Relaxed point defects in HfSnO3 (P21/c)

Each is one defect in a periodic cell, named by the atoms that it adds and removes. Nearby atoms may have rearranged, and its site needn't be the most stable one. Unless it was free, the lattice is the bulk crystal's, which may come from another functional.

N in place of one O atom (Hf16NO47Sn16, charge +1), loosely relaxed in r2SCAN+rVV10:
80
Lattice="-0.8129 0 10.5852 -9.6004 0 -5.2414 -0.4064 -10.3969 5.2926" pbc="T T T"
O -7.486 -1.298 -2.848
Hf -8.524 -2.815 -1.602
Sn -6.286 -0.137 -1.361
O -9.634 -4.298 -0.733
O -7.672 -6.515 -0.256
O -7.734 -1.32 -0.196
O -7.261 -3.892 -0.096
O -2.735 -1.309 0.121
O -0.321 -1.055 0.717
Hf -8.71 -5.011 1.029
Hf -8.696 -10.243 1.084
Sn -6.351 -2.521 1.246
Sn -6.37 -7.661 1.254
Sn -3.796 -5.072 1.463
Hf -1.507 -2.434 1.644
O -9.805 -3.486 1.875
N -10.074 -9.028 2.22
O -7.882 -6.485 2.372
O -7.784 -1.32 2.451
O -7.461 -9.075 2.577
O -7.454 -3.928 2.559
O -2.937 -6.492 2.805
O -2.976 -1.281 2.753
O -2.529 -3.929 2.952
O -0.553 -6.861 3.426
O -0.63 -1.729 3.44
O -10.102 -9.466 3.664
Hf -8.833 -7.829 3.667
Hf -8.885 -2.782 3.693
Sn -6.535 -5.271 3.922
Sn -6.546 -0.132 4.008
Sn -4.001 -7.942 4.094
Sn -3.99 -2.775 4.1
Hf -1.799 -0.204 4.18
Hf -1.715 -5.421 4.317
O -10.039 -4.212 4.564
O -8.027 -6.439 5.033
O -8.077 -1.309 5.064
O -7.961 -9.067 5.242
O -7.636 -3.856 5.204
O -3.144 -1.319 5.412
O -3.177 -6.5 5.454
O -2.771 -9.084 5.597
O -2.69 -3.878 5.597
O -0.76 -0.808 5.946
O -0.761 -6.212 6.093
Hf -9.086 -4.992 6.331
Hf -9.044 -10.333 6.505
Sn -6.873 -7.691 6.556
Sn -6.797 -2.455 6.57
Sn -4.272 -10.258 6.688
Sn -4.18 -5.009 6.749
Hf -1.874 -2.347 6.915
Hf -1.992 -7.59 7.017
O -10.209 -8.773 7.189
O -10.243 -3.564 7.214
O -8.289 -6.51 7.68
O -7.863 -3.923 7.849
O -7.847 -9.154 7.938
O -3.386 -6.447 8.128
O -3.313 -1.265 8.069
O -3.12 -9.088 8.232
O -2.871 -3.861 8.231
O -0.875 -1.515 8.616
O -0.977 -6.803 8.739
Hf -9.3 -7.986 9.009
Sn -7.008 -5.343 9.193
Sn -4.465 -7.91 9.445
Sn -4.388 -2.727 9.359
Hf -2.121 -5.362 9.623
Hf -2.099 -0.177 9.623
O -10.491 -9.344 10.016
O -8.069 -9.095 10.546
O -3.06 -9.085 10.848
O -3.54 -6.515 10.765
O -3.144 -3.892 10.887
O -1.147 -6.144 11.365
Sn -4.559 -10.221 12.033
Hf -2.284 -7.608 12.253
O -3.299 -9.098 13.534

N in place of one O atom (Hf32NO95Sn32, charge -1), relaxed in r2SCAN+rVV10:
160
Lattice="9.1939 0 10.534 10.0068 10.3969 -0.0512 -10.0068 10.3969 0.0512" pbc="T T T"
O 7.245 9.075 0.111
O -2.767 3.878 0.153
O -2.76 9.07 0.156
O -2.761 14.273 0.156
O -2.322 6.51 0.31
O -2.319 11.707 0.31
O 7.674 11.706 0.263
O -2.312 16.907 0.309
O -0.406 4.299 0.817
O -0.4 9.489 0.823
O 9.616 9.487 0.779
O -0.396 14.681 0.82
Hf 1.304 5.386 0.971
Hf -8.666 10.611 1.04
Hf 1.297 10.589 0.974
Hf 1.3 15.785 0.976
Sn -6.418 7.945 1.247
Sn 3.588 7.946 1.186
Sn 3.589 13.141 1.19
Sn 3.595 2.675 1.256
Sn 6.194 5.349 1.403
Sn 6.196 10.547 1.407
Sn -3.808 5.347 1.457
Sn -3.809 10.542 1.457
Hf 8.501 7.997 1.62
Hf 8.492 13.196 1.629
Hf -1.517 7.989 1.673
Hf -1.521 13.19 1.671
O 0.139 1.675 1.819
O 0.182 6.892 1.822
O 0.178 12.088 1.821
O 0.177 17.271 1.828
O 2.085 3.962 2.35
O 2.103 9.113 2.332
O 2.103 14.292 2.332
O 2.093 19.432 2.309
N 2.561 1.267 2.473
O 2.553 6.497 2.487
O 2.543 11.67 2.486
O 2.548 16.843 2.488
O 7.045 9.127 2.75
O -2.963 9.12 2.806
O -2.962 14.325 2.803
O 7.024 14.322 2.757
O 7.482 6.491 2.909
O 7.468 11.688 2.912
O -2.52 6.487 2.954
O -2.523 11.687 2.958
O 9.402 8.698 3.425
O 9.403 13.913 3.404
O -0.601 8.708 3.469
O -0.604 13.904 3.468
Hf 1.129 2.374 3.605
Hf 1.099 7.606 3.617
Hf 1.094 12.803 3.615
Hf 1.107 18.006 3.617
Sn 3.379 5.037 3.816
Sn 3.385 10.25 3.83
Sn 3.388 15.44 3.835
Sn 3.4 20.689 3.795
Sn 6 7.655 4.045
Sn 5.993 12.848 4.056
Sn -4.011 12.85 4.105
Sn 5.991 18.047 4.055
Hf 8.288 5.01 4.267
Hf -1.724 10.202 4.32
Hf 8.292 10.205 4.269
Hf 8.296 15.394 4.26
O 9.979 11.304 4.429
O -0.019 6.11 4.47
O -0.025 11.304 4.463
O -0.02 16.501 4.47
O 11.886 9.09 4.927
O 1.917 3.89 4.992
O 1.901 9.091 4.974
O 1.893 14.284 4.976
O 2.343 6.526 5.13
O 2.341 11.723 5.12
O 12.339 11.722 5.137
O 2.346 16.916 5.131
O 6.841 3.876 5.4
O 6.836 9.073 5.399
O 6.844 14.268 5.399
O -3.166 9.068 5.455
O 7.279 6.509 5.553
O -2.723 11.704 5.606
O 7.282 11.709 5.556
O 7.292 16.904 5.556
O 9.204 4.291 6.064
O -0.801 9.487 6.113
O 9.195 9.491 6.07
O 9.21 14.685 6.063
Hf 10.903 10.588 6.218
Hf 0.901 5.388 6.261
Hf 0.895 10.592 6.257
Hf 0.896 15.79 6.264
Sn 13.186 7.962 6.408
Sn 3.184 2.746 6.488
Sn 3.183 7.946 6.476
Sn 3.182 13.141 6.472
Sn 5.794 0.146 6.705
Sn 5.789 5.345 6.695
Sn 5.797 10.549 6.696
Sn 5.801 15.747 6.693
Hf 8.085 2.792 6.915
Hf 8.082 7.993 6.912
Hf 8.087 13.191 6.916
Hf 8.09 18.387 6.917
O -0.218 6.889 7.116
O 9.781 6.892 7.06
O -0.226 12.087 7.108
O 9.78 12.088 7.074
O 1.699 9.107 7.617
O 11.708 9.105 7.58
O 1.703 14.302 7.617
O 11.703 14.304 7.584
O 12.146 6.469 7.729
O 2.146 6.473 7.78
O 2.142 11.667 7.75
O 12.142 11.672 7.753
O 6.631 3.926 8.043
O 6.633 9.125 8.045
O 6.64 14.327 8.043
O 6.647 19.52 8.051
O 7.081 1.296 8.205
O 7.072 6.491 8.196
O 7.077 11.688 8.199
O 7.081 16.888 8.2
O 8.996 3.512 8.704
O 8.998 8.708 8.71
O 9 13.907 8.712
O 9.01 19.106 8.712
Hf 0.698 7.608 8.913
Hf 10.699 7.602 8.857
Hf 0.697 12.804 8.908
Hf 10.696 12.802 8.867
Sn 12.987 10.248 9.082
Sn 2.989 10.257 9.117
Sn 2.964 15.427 9.148
Sn 12.986 15.447 9.08
Sn 5.588 7.65 9.345
Sn 15.598 12.846 9.295
Sn 5.582 12.855 9.344
Sn 5.597 18.052 9.347
Hf 17.904 10.209 9.526
Hf 7.881 5.006 9.558
Hf 7.878 10.206 9.56
Hf 7.882 15.406 9.561
O 9.572 6.114 9.704
O 9.575 11.307 9.714
O 9.582 16.505 9.711
O -0.43 11.325 9.767
O 11.467 3.889 10.217
O 11.493 9.09 10.222
O 11.501 14.284 10.225
O 1.515 9.088 10.259
O 11.94 6.527 10.373
O 1.954 11.724 10.36
O 11.939 11.721 10.383
O 11.941 16.917 10.378
